Relaxed structures: R-3c Al2O3(01-12) on Pbca HfO2(001)

2 cells of Al2O3(01-12) on 1 of HfO2(001), with [01-1-1] along [100]; the film is strained by +4.9% and −1.5% in the plane and −0.9% along its normal. The learned potential PET-MAD placed the film on the substrate, for up to three pairs of terminations. DFT then relaxed up to 6 Å on each side of the interface, with the rest of the substrate held and the rest of the film rigid, and the same atoms of each slab alone.

The strained slab of R-3c Al2O3(01-12) alone (40 Al and 60 O atoms), relaxed in r2SCAN+rVV10:
100
Lattice="5.037 0 0 0 9.9676 0 0 0 28.8" pbc="T T F"
O 0.708 2.211 6.515
O 3.227 3.108 6.515
O 0.708 7.195 6.515
O 3.226 8.092 6.515
Al 4.078 1.58 6.916
Al 1.559 3.74 6.916
Al 4.078 6.563 6.916
Al 1.559 8.724 6.916
O 2.679 0.44 7.391
O 0.161 4.88 7.391
O 2.679 5.424 7.391
O 0.161 9.864 7.391
Al 1.268 1.396 8.157
Al 3.787 3.924 8.157
Al 1.268 6.379 8.157
Al 3.787 8.908 8.157
O 4.48 2.168 8.624
O 1.961 3.152 8.625
O 4.479 7.152 8.624
O 1.961 8.136 8.625
O 1.188 0.657 9.875
O 3.706 4.663 9.876
O 1.188 5.641 9.875
O 3.706 9.647 9.876
Al 4.427 1.409 10.276
Al 1.909 3.911 10.277
Al 4.427 6.393 10.276
Al 1.909 8.895 10.277
O 3.031 2.389 10.976
O 0.512 2.931 10.975
O 3.031 7.373 10.976
O 0.512 7.915 10.975
Al 1.635 1.407 11.647
Al 4.153 3.914 11.648
Al 1.635 6.391 11.647
Al 4.153 8.898 11.648
O 4.876 0.665 12.001
O 2.357 4.655 12.003
O 4.876 5.649 12.001
O 2.357 9.639 12.003
O 1.539 2.165 13.342
O 4.06 3.157 13.342
O 1.539 7.148 13.342
O 4.06 8.141 13.342
Al 4.784 1.421 13.697
Al 2.264 3.899 13.698
Al 4.784 6.405 13.697
Al 2.264 8.883 13.698
O 3.381 0.444 14.392
O 0.864 4.878 14.393
O 3.381 5.427 14.392
O 0.864 9.861 14.393
Al 1.982 1.422 15.09
Al 4.5 3.899 15.088
Al 1.982 6.406 15.09
Al 4.5 8.882 15.088
O 0.185 2.163 15.444
O 2.705 3.157 15.443
O 0.185 7.147 15.444
O 2.705 8.14 15.443
O 1.888 0.665 16.783
O 4.405 4.657 16.784
O 1.888 5.649 16.783
O 4.405 9.64 16.784
Al 0.092 1.407 17.139
Al 2.613 3.913 17.138
Al 0.092 6.391 17.139
Al 2.613 8.897 17.138
O 3.73 2.386 17.834
O 1.209 2.936 17.834
O 3.73 7.37 17.834
O 1.209 7.919 17.834
Al 2.33 1.409 18.525
Al 4.848 3.913 18.525
Al 2.33 6.393 18.525
Al 4.848 8.897 18.525
O 0.533 0.657 18.916
O 3.052 4.665 18.916
O 0.533 5.64 18.916
O 3.052 9.649 18.916
O 2.275 2.171 20.175
O 4.795 3.151 20.174
O 2.275 7.155 20.175
O 4.795 8.135 20.174
Al 0.451 1.394 20.64
Al 2.97 3.928 20.64
Al 0.451 6.378 20.64
Al 2.97 8.912 20.64
O 4.078 0.441 21.412
O 1.56 4.879 21.412
O 4.078 5.425 21.412
O 1.56 9.863 21.412
Al 2.682 1.582 21.883
Al 0.164 3.737 21.883
Al 2.682 6.566 21.883
Al 0.164 8.721 21.883
O 1.016 2.209 22.287
O 3.534 3.11 22.286
O 1.016 7.193 22.287
O 3.534 8.094 22.286
